Relaxed surfaces of Fe2AlW8 (P4/nmm)

Miller indices refer to the conventional cell with roughly a = 3.1 Å, c = 33.3 Å. A slab's termination, or an adsorbate's site, needn't be the most stable one. Unless it was free, the lattice is the bulk crystal's, which may come from another functional.

A (001) slab with Al2 beyond the crystal's formula (Al4Fe4W16, net moment 8.8 μB), relaxed in r2SCAN:
24
Lattice="3.1513 0 0 0 3.1513 0 0 0 49.2089" pbc="T T F"
Al 0.788 0.788 7.303
Fe 2.363 2.363 8.509
Al 0.788 0.788 9.946
Fe 2.363 2.363 11.276
W 0.788 0.788 12.703
W 2.363 2.363 14.272
W 0.788 0.788 15.85
W 2.363 2.363 17.451
W 0.788 0.788 19.033
W 2.363 2.363 20.633
W 0.788 0.788 22.215
W 2.363 2.363 23.814
W 0.788 0.788 25.395
W 2.363 2.363 26.994
W 0.788 0.788 28.575
W 2.363 2.363 30.176
W 0.788 0.788 31.758
W 2.363 2.363 33.359
W 0.788 0.788 34.937
W 2.363 2.363 36.506
Fe 0.788 0.788 37.933
Al 2.363 2.363 39.263
Fe 0.788 0.788 40.7
Al 2.363 2.363 41.906

A (001) slab with Al2Fe2 beyond the crystal's formula (Al4Fe6W16, net moment 13.6 μB), relaxed in r2SCAN:
26
Lattice="3.1513 0 0 0 3.1513 0 0 0 51.9164" pbc="T T F"
Al 2.363 2.363 7.455
Fe 0.788 0.788 8.676
Fe 2.363 2.363 9.966
Al 0.788 0.788 11.279
Fe 2.363 2.363 12.639
W 0.788 0.788 14.055
W 2.363 2.363 15.625
W 0.788 0.788 17.204
W 2.363 2.363 18.805
W 0.788 0.788 20.387
W 2.363 2.363 21.987
W 0.788 0.788 23.568
W 2.363 2.363 25.167
W 0.788 0.788 26.749
W 2.363 2.363 28.348
W 0.788 0.788 29.929
W 2.363 2.363 31.53
W 0.788 0.788 33.111
W 2.363 2.363 34.713
W 0.788 0.788 36.291
W 2.363 2.363 37.862
Fe 0.788 0.788 39.277
Al 2.363 2.363 40.638
Fe 0.788 0.788 41.95
Fe 2.363 2.363 43.24
Al 0.788 0.788 44.461

A (001) slab with Al2W2 beyond the crystal's formula (Al4Fe4W18, net moment 8.6 μB), relaxed in r2SCAN:
26
Lattice="3.1513 0 0 0 3.1513 0 0 0 52.774" pbc="T T F"
Al 0.788 0.788 7.606
W 2.363 2.363 9.022
W 0.788 0.788 10.545
W 2.363 2.363 12.169
W 0.788 0.788 13.717
W 2.363 2.363 15.33
W 0.788 0.788 16.907
W 2.363 2.363 18.513
W 0.788 0.788 20.086
W 2.363 2.363 21.66
Fe 0.788 0.788 23.068
Al 2.363 2.363 24.425
Fe 0.788 0.788 25.779
Fe 2.363 2.363 26.995
Al 0.788 0.788 28.349
Fe 2.363 2.363 29.706
W 0.788 0.788 31.114
W 2.363 2.363 32.688
W 0.788 0.788 34.261
W 2.363 2.363 35.867
W 0.788 0.788 37.444
W 2.363 2.363 39.057
W 0.788 0.788 40.605
W 2.363 2.363 42.229
W 0.788 0.788 43.752
Al 2.363 2.363 45.168

A (001) slab with AlW8 beyond the crystal's formula (Al4Fe6W32, net moment 13 μB), relaxed in r2SCAN:
42
Lattice="3.1513 0 0 0 3.1513 0 0 0 77.3311" pbc="T T F"
Al 0.788 0.788 7.399
Fe 2.363 2.363 8.654
W 0.788 0.788 10.127
W 2.363 2.363 11.693
W 0.788 0.788 13.268
W 2.363 2.363 14.871
W 0.788 0.788 16.452
W 2.363 2.363 18.054
W 0.788 0.788 19.635
W 2.363 2.363 21.235
W 0.788 0.788 22.817
W 2.363 2.363 24.417
W 0.788 0.788 25.999
W 2.363 2.363 27.6
W 0.788 0.788 29.182
W 2.363 2.363 30.785
W 0.788 0.788 32.363
W 2.363 2.363 33.935
Fe 0.788 0.788 35.344
Al 2.363 2.363 36.703
Fe 0.788 0.788 38.058
Fe 2.363 2.363 39.273
Al 0.788 0.788 40.628
Fe 2.363 2.363 41.987
W 0.788 0.788 43.396
W 2.363 2.363 44.969
W 0.788 0.788 46.546
W 2.363 2.363 48.149
W 0.788 0.788 49.731
W 2.363 2.363 51.332
W 0.788 0.788 52.914
W 2.363 2.363 54.514
W 0.788 0.788 56.096
W 2.363 2.363 57.696
W 0.788 0.788 59.277
W 2.363 2.363 60.879
W 0.788 0.788 62.46
W 2.363 2.363 64.064
W 0.788 0.788 65.638
W 2.363 2.363 67.204
Fe 0.788 0.788 68.677
Al 2.363 2.363 69.932
